Relaxed crystal structures

Si16O31 (P312), relaxed in r2SCAN+rVV10:
{"group": "P312", "cell": {"a": 10.392, "c": 7.732}, "sites": [["Si", "2g", 0, 0, 0.1492], ["Si", "6l", 0.4986, 0.4989, 0.2918], ["Si", "6l", 0.1664, 0.836, 0.292], ["Si", "2i", "2/3", "1/3", 0.2914], ["O", "6l", 0.1111, 0.9452, 0.221], ["O", "6l", 0.6084, 0.9398, 0.2232], ["O", "6l", 0.1067, 0.4403, 0.2246], ["O", "6l", 0.6043, 0.4379, 0.2216], ["O", "3k", 0.5002, 0.4998, 0.5], ["O", "3k", 0.1631, 0.8369, 0.5], ["O", "1f", "2/3", "1/3", 0.5]]}

Si16O31 (C2), relaxed in r2SCAN+rVV10:
{"group": "C2", "cell": {"a": 10.305, "b": 18.032, "c": 7.431, "beta": 95.83}, "sites": [["Si", "4c", 0.0349, 0.001, 0.3563], ["Si", "4c", 0.5301, 0, 0.217], ["Si", "4c", 0.2648, 0.2547, 0.2026], ["Si", "4c", 0.7698, 0.2466, 0.2324], ["Si", "4c", 0.0216, 0.1651, 0.2174], ["Si", "4c", 0.513, 0.1671, 0.2179], ["Si", "4c", 0.2864, 0.4213, 0.1767], ["Si", "4c", 0.7815, 0.4135, 0.255], ["O", "4c", 0.0677, 0.085, 0.296], ["O", "4c", 0.1661, 0.9514, 0.3535], ["O", "4c", 0.9212, 0.9665, 0.2129], ["O", "4c", 0.5341, 0.0838, 0.2913], ["O", "4c", 0.6709, 0.9626, 0.2687], ["O", "4c", 0.4178, 0.9558, 0.3082], ["O", "4c", 0.3007, 0.3388, 0.2618], ["O", "4c", 0.381, 0.2007, 0.2832], ["O", "4c", 0.1312, 0.2271, 0.2773], ["O", "4c", 0.7993, 0.3279, 0.3167], ["O", "4c", 0.8873, 0.1898, 0.2956], ["O", "4c", 0.6354, 0.2167, 0.2983], ["O", "2a", 0, 0.4996, 0], ["O", "2a", 0, 0.1597, 0], ["O", "2a", 0, 0.6676, 0], ["O", "4c", 0.2459, 0.2509, -0.0149], ["O", "4c", 0.2528, 0.417, 0.9612]]}

Si24O47 (P2), relaxed in r2SCAN+rVV10:
{"group": "P2", "cell": {"a": 15.557, "b": 9.031, "c": 7.292, "beta": 99.33}, "sites": [["Si", "2e", 0.0211, -0.0036, 0.355], ["Si", "2e", 0.3555, 0, 0.2445], ["Si", "2e", 0.6905, 0.0025, 0.2033], ["Si", "2e", 0.1855, 0.4984, 0.2453], ["Si", "2e", 0.5191, 0.5009, 0.2241], ["Si", "2e", 0.8505, 0.5029, 0.2029], ["Si", "2e", 0.017, 0.3293, 0.2233], ["Si", "2e", 0.353, 0.3336, 0.2383], ["Si", "2e", 0.685, 0.3355, 0.2098], ["Si", "2e", 0.1901, 0.8301, 0.2685], ["Si", "2e", 0.5233, 0.834, 0.2236], ["Si", "2e", 0.8551, 0.8332, 0.1747], ["O", "2e", 0.0401, 0.1655, 0.3009], ["O", "2e", 0.1078, 0.8986, 0.3474], ["O", "2e", 0.9417, 0.9332, 0.2042], ["O", "2e", 0.3743, 0.168, 0.3152], ["O", "2e", 0.4417, 0.9012, 0.3072], ["O", "2e", 0.2755, 0.9309, 0.3331], ["O", "2e", 0.7087, 0.169, 0.2804], ["O", "2e", 0.7775, 0.9059, 0.2673], ["O", "2e", 0.609, 0.9338, 0.2862], ["O", "2e", 0.2056, 0.6605, 0.3361], ["O", "2e", 0.2678, 0.3925, 0.3159], ["O", "2e", 0.0975, 0.4352, 0.3058], ["O", "2e", 0.5418, 0.6669, 0.298], ["O", "2e", 0.6002, 0.3916, 0.2909], ["O", "2e", 0.4349, 0.4415, 0.3051], ["O", "2e", 0.8754, 0.6711, 0.2659], ["O", "2e", 0.9292, 0.393, 0.2856], ["O", "2e", 0.7645, 0.4474, 0.2802], ["O", "1a", 0, 0.3259, 0], ["O", "1c", 0.5, 0.5022, 0], ["O", "1c", 0.5, 0.8333, 0], ["O", "2e", 0.3317, 0.0017, 0.0206], ["O", "2e", 0.3345, 0.3337, 0.0142], ["O", "2e", 0.1694, 0.5012, 0.021], ["O", "2e", 0.1738, 0.824, 0.0455]]}

SiO2 (P2/m), relaxed in r2SCAN+rVV10:
{"group": "P2/m", "cell": {"a": 9.79, "b": 9.011, "c": 8.218, "beta": 103.06}, "sites": [["Si", "4o", 0.0695, 0.1715, 0.3423], ["Si", "4o", 0.3174, 0.3307, 0.2633], ["Si", "4o", 0.5696, 0.1667, 0.1971], ["Si", "4o", 0.8214, 0.3309, 0.1301], ["O", "2m", 0.1053, 0, 0.3168], ["O", "4o", 0.213, 0.2657, 0.3718], ["O", "4o", 0.9603, 0.23, 0.1771], ["O", "2n", 0.3571, 0.5, 0.3167], ["O", "2m", 0.6137, 0, 0.2615], ["O", "2n", 0.8617, 0.5, 0.1859], ["O", "4o", 0.459, 0.2329, 0.2965], ["O", "4o", 0.7066, 0.271, 0.228], ["O", "4o", 0.2408, 0.323, 0.0679], ["O", "2j", 0.5, 0.1628, 0], ["O", "2k", 0, 0.192, 0.5]]}

SiO2 (P2/m), relaxed in r2SCAN+rVV10:
{"group": "P2/m", "cell": {"a": 9.917, "b": 9.074, "c": 8.07, "beta": 101.39}, "sites": [["Si", "4o", 0.0604, 0.1692, 0.3302], ["Si", "4o", 0.3086, 0.332, 0.2616], ["Si", "4o", 0.56, 0.1662, 0.2006], ["Si", "4o", 0.8113, 0.3318, 0.1386], ["O", "2m", 0.0634, 0, 0.27], ["O", "4o", 0.2142, 0.2361, 0.3625], ["O", "4o", 0.9642, 0.2639, 0.1834], ["O", "2n", 0.3157, 0.5, 0.3274], ["O", "2m", 0.568, 0, 0.2729], ["O", "2n", 0.8135, 0.5, 0.2033], ["O", "4o", 0.4619, 0.2641, 0.294], ["O", "4o", 0.7123, 0.2362, 0.2337], ["O", "4o", 0.2432, 0.3264, 0.0623], ["O", "2j", 0.5, 0.1644, 0], ["O", "2k", 0, 0.1794, 0.5]]}

SiO2 (C2/m), relaxed in r2SCAN+rVV10:
{"group": "C2/m", "cell": {"a": 24.694, "b": 9.03, "c": 8.185, "beta": 106.48}, "sites": [["Si", "8j", 0.0287, 0.1733, 0.3498], ["Si", "8j", 0.1285, 0.3307, 0.2863], ["Si", "8j", 0.2299, 0.1671, 0.232], ["Si", "8j", 0.9297, 0.3311, 0.1178], ["Si", "8j", 0.829, 0.167, 0.1733], ["O", "4i", 0.0404, 0, 0.3325], ["O", "8j", 0.0881, 0.2599, 0.3893], ["O", "8j", 0.9861, 0.2319, 0.1732], ["O", "4i", 0.1426, 0.5, 0.3444], ["O", "4i", 0.2451, 0, 0.2992], ["O", "4i", 0.8466, 0, 0.239], ["O", "4i", 0.9456, 0.5, 0.1764], ["O", "8j", 0.1868, 0.2389, 0.3252], ["O", "8j", 0.2867, 0.2655, 0.272], ["O", "8j", 0.8845, 0.2695, 0.2101], ["O", "8j", 0.0966, 0.3233, 0.0852], ["O", "8j", 0.2013, 0.1642, 0.0288], ["O", "4h", 0, 0.2035, 0.5]]}

SiO2 (P-1), relaxed in r2SCAN+rVV10:
{"group": "P-1", "cell": {"a": 8.939, "b": 13.758, "c": 8.759, "alpha": 90.12, "beta": 91.59, "gamma": 70.26}, "sites": [["Si", "2i", 0.0445, 0.0957, 0.316], ["Si", "2i", -0.0234, 0.8942, 0.3239], ["Si", "2i", 0.3589, 0.0986, 0.1758], ["Si", "2i", 0.2365, 0.6984, 0.1923], ["Si", "2i", 0.4468, 0.2924, 0.1786], ["Si", "2i", 0.1774, 0.4957, 0.1849], ["Si", "2i", 0.7827, 0.2928, 0.1737], ["Si", "2i", 0.6583, 0.893, 0.175], ["Si", "2i", 0.8395, 0.4967, 0.1833], ["Si", "2i", 0.5707, 0.6997, 0.1888], ["O", "2i", 0.0396, 0.984, 0.2642], ["O", "2i", 0.2177, 0.1015, 0.2864], ["O", "2i", 0.0807, 0.7858, 0.2524], ["O", "2i", 0.9128, 0.1836, 0.2183], ["O", "2i", 0.7924, 0.921, 0.2729], ["O", "2i", 0.4357, 0.1833, 0.233], ["O", "2i", 0.2371, 0.5867, 0.2495], ["O", "2i", 0.8349, 0.3864, 0.2404], ["O", "2i", 0.6373, 0.7897, 0.2445], ["O", "2i", 0.4914, 0.9856, 0.1844], ["O", "2i", 0.3958, 0.7183, 0.2542], ["O", "2i", 0.6127, 0.3013, 0.2416], ["O", "2i", 0.2999, 0.3859, 0.2436], ["O", "2i", 0.0023, 0.5109, 0.2455], ["O", "2i", 0.6901, 0.5889, 0.2479], ["O", "2i", 0.2899, 0.1245, 0.0018], ["O", "2i", 0.2317, 0.6997, 0.0091], ["O", "2i", 0.4404, 0.2983, -0.005], ["O", "2i", 0.1696, 0.4989, 0.0008], ["O", "2i", 0.0058, 0.1138, 0.4935]]}

SiO2 (P-1), relaxed in r2SCAN+rVV10:
{"group": "P-1", "cell": {"a": 8.849, "b": 10.242, "c": 8.928, "alpha": 89.73, "beta": 92.49, "gamma": 88.93}, "sites": [["Si", "2i", 0.1015, 0.1122, 0.318], ["Si", "2i", 0.9308, 0.8589, 0.3305], ["Si", "2i", 0.4135, 0.1237, 0.1747], ["Si", "2i", 0.6135, 0.8644, 0.1676], ["Si", "2i", 0.5999, 0.367, 0.1751], ["Si", "2i", 0.9397, 0.3557, 0.1658], ["Si", "2i", 0.0913, 0.6172, 0.1926], ["Si", "2i", 0.429, 0.6217, 0.1851], ["O", "2i", 0.0515, 0.9648, 0.2783], ["O", "2i", 0.278, 0.1272, 0.2882], ["O", "2i", 0.9781, 0.7155, 0.2742], ["O", "2i", 0.0028, 0.2132, 0.2139], ["O", "2i", 0.7657, 0.9005, 0.261], ["O", "2i", 0.5383, 0.2282, 0.2289], ["O", "2i", 0.543, 0.7349, 0.2386], ["O", "2i", 0.4902, 0.9806, 0.1772], ["O", "2i", 0.2634, 0.6444, 0.2508], ["O", "2i", 0.7742, 0.3803, 0.2315], ["O", "2i", 0.0509, 0.4675, 0.2303], ["O", "2i", 0.4984, 0.4829, 0.2432], ["O", "2i", 0.3484, 0.1593, 0.0065], ["O", "2i", 0.0718, 0.6393, 0.0143], ["O", "2i", 0.5883, 0.3762, 0.995], ["O", "2i", 0.0727, 0.1437, 0.4902]]}

SiO2 (P-1), relaxed in r2SCAN:
{"group": "P-1", "cell": {"a": 8.914, "b": 10.313, "c": 9.062, "alpha": 89.84, "beta": 91.75, "gamma": 89.2}, "sites": [["Si", "2i", 0.0989, 0.1176, 0.322], ["Si", "2i", 0.9247, 0.8625, 0.3288], ["Si", "2i", 0.4111, 0.1251, 0.1725], ["Si", "2i", 0.6094, 0.8669, 0.1672], ["Si", "2i", 0.5951, 0.3698, 0.1736], ["Si", "2i", 0.9347, 0.3587, 0.1675], ["Si", "2i", 0.0876, 0.6233, 0.1857], ["Si", "2i", 0.4258, 0.6232, 0.1811], ["O", "2i", 0.04, 0.974, 0.2826], ["O", "2i", 0.2722, 0.127, 0.2804], ["O", "2i", 0.9801, 0.7241, 0.2681], ["O", "2i", 0.0011, 0.2231, 0.2288], ["O", "2i", 0.7609, 0.8983, 0.2593], ["O", "2i", 0.5294, 0.2334, 0.227], ["O", "2i", 0.5343, 0.7388, 0.2344], ["O", "2i", 0.4918, 0.9852, 0.1802], ["O", "2i", 0.2593, 0.6436, 0.2431], ["O", "2i", 0.7679, 0.3814, 0.2286], ["O", "2i", 0.0395, 0.4766, 0.2225], ["O", "2i", 0.4966, 0.4871, 0.2399], ["O", "2i", 0.3523, 0.1555, 0.0047], ["O", "2i", 0.0717, 0.6476, 0.0102], ["O", "2i", 0.5864, 0.3772, 0.9963], ["O", "2i", 0.0833, 0.1457, 0.4948]]}

SiO2 (C2/m), relaxed in r2SCAN+rVV10:
{"group": "C2/m", "cell": {"a": 10.288, "b": 17.885, "c": 8.764, "beta": 92.77}, "sites": [["Si", "8j", 0.0161, 0.0837, 0.1835], ["Si", "8j", 0.0243, 0.4152, 0.3212], ["Si", "8j", 0.2243, 0.3381, 0.8296], ["Si", "8j", 0.2363, 0.1685, 0.8053], ["O", "4g", 0, 0.0832, 0], ["O", "4h", 0, 0.4104, 0.5], ["O", "4i", 0.0381, 0, 0.2466], ["O", "4i", 0.4363, 0, 0.7233], ["O", "8j", 0.1073, 0.3925, 0.7742], ["O", "8j", 0.1143, 0.1173, 0.749], ["O", "8j", 0.1385, 0.3576, 0.2833], ["O", "8j", 0.1405, 0.1335, 0.2361], ["O", "8j", 0.1991, 0.2544, 0.7669], ["O", "8j", 0.2332, 0.3395, 0.0135]]}
